Relaxed structures from a DFT study of gaseous SbH2(tBu); name: (tert-butyl)dihydridoantimony

They can include metastable forms and fragments. An ion may have rearranged or come apart. Learned potentials proposed many of the starting structures.

The neutral form of SbH2(tBu) (4 C, 11 H and 1 Sb atoms, singlet), relaxed in ωB97X-D3(BJ):
16
pbc="F F F"
Sb -0.966 0.835 1.777
H -1.088 -0.696 2.52
H -2.519 0.696 1.087
C 1.515 -0.203 0.446
C 0.073 0.099 0.024
C 0.049 1.221 -1.02
C -0.594 -1.16 -0.533
H 2.017 0.689 0.854
H 2.105 -0.549 -0.423
H 1.555 -0.996 1.211
H 0.521 2.143 -0.641
H 0.6 0.914 -1.927
H -0.982 1.468 -1.325
H -0.049 -1.518 -1.426
H -1.637 -0.968 -0.831
H -0.6 -1.976 0.207

The cation of SbH2(tBu) (4 C, 11 H and 1 Sb atoms, charge +1, doublet), relaxed in ωB97X-D3(BJ):
16
pbc="F F F"
Sb -1.585 1.263 -0.554
H -0.915 2.81 -0.579
H -2.55 1.373 0.825
C 1.026 -0.107 -1.269
C 0.048 -0.159 -0.106
C -0.583 -1.524 0.114
C 0.58 0.485 1.173
H 1.407 0.909 -1.456
H 1.893 -0.739 -1.009
H 0.589 -0.508 -2.195
H -1.344 -1.515 0.91
H -1.025 -1.929 -0.808
H 0.214 -2.218 0.433
H 1.426 -0.139 1.518
H -0.158 0.499 1.99
H 0.979 1.499 1.013

The anion of SbH2(tBu) (4 C, 11 H and 1 Sb atoms, charge -1, doublet), relaxed in ωB97X-D3(BJ):
16
pbc="F F F"
Sb -1.167 -0.475 1.929
H -0.777 -0.689 3.685
H -0.296 -1.952 1.704
C 1.469 0.067 0.058
C -0.037 0.124 -0.118
C -0.504 1.521 -0.484
C -0.508 -0.902 -1.135
H 1.81 0.787 0.823
H 2.009 0.302 -0.89
H 1.794 -0.936 0.387
H -0.2 2.255 0.284
H -0.087 1.862 -1.459
H -1.606 1.569 -0.56
H -0.054 -0.734 -2.14
H -1.605 -0.874 -1.261
H -0.24 -1.927 -0.821

The neutral form of SbH(tBu) (4 C, 10 H and 1 Sb atoms, doublet), relaxed in ωB97X-D3(BJ):
15
pbc="F F F"
Sb -2.229 -0.487 -0.576
H -1.782 -2.071 -1.043
C -0.227 1.5 0.479
C -0.199 0.05 -0.019
C 0.711 -0.072 -1.246
C 0.284 -0.884 1.095
H -0.883 1.617 1.357
H 0.788 1.823 0.776
H -0.581 2.193 -0.302
H 1.744 0.223 -0.984
H 0.743 -1.106 -1.625
H 0.378 0.581 -2.069
H -0.362 -0.826 1.987
H 0.307 -1.934 0.761
H 1.308 -0.607 1.408

The cation of SbH(tBu) (4 C, 10 H and 1 Sb atoms, charge +1, singlet), relaxed in ωB97X-D3(BJ):
15
pbc="F F F"
Sb -2.099 -0.603 0.046
H -1.739 -1.971 -0.897
C -0.024 1.588 0.447
C -0.115 0.154 -0.072
C 0.676 -0.086 -1.351
C 0.134 -0.902 1.024
H -0.632 1.751 1.352
H 1.023 1.82 0.702
H -0.348 2.306 -0.32
H 1.743 0.119 -1.164
H 0.584 -1.121 -1.713
H 0.345 0.593 -2.151
H -0.81 -1.42 1.477
H 0.721 -1.76 0.671
H 0.542 -0.468 1.949

The anion of SbH(tBu) (4 C, 10 H and 1 Sb atoms, charge -1, singlet), relaxed in ωB97X-D3(BJ):
15
pbc="F F F"
Sb -0.899 1.404 1.741
H 0.276 0.786 2.846
C -0.238 -1.343 0.433
C -0.132 0.145 0.088
C -0.997 0.442 -1.14
C 1.328 0.484 -0.229
H -1.281 -1.626 0.649
H 0.358 -1.586 1.328
H 0.13 -1.977 -0.405
H -0.67 -0.157 -2.016
H -0.939 1.508 -1.42
H -2.058 0.205 -0.946
H 1.709 -0.135 -1.073
H 1.975 0.302 0.644
H 1.438 1.546 -0.502
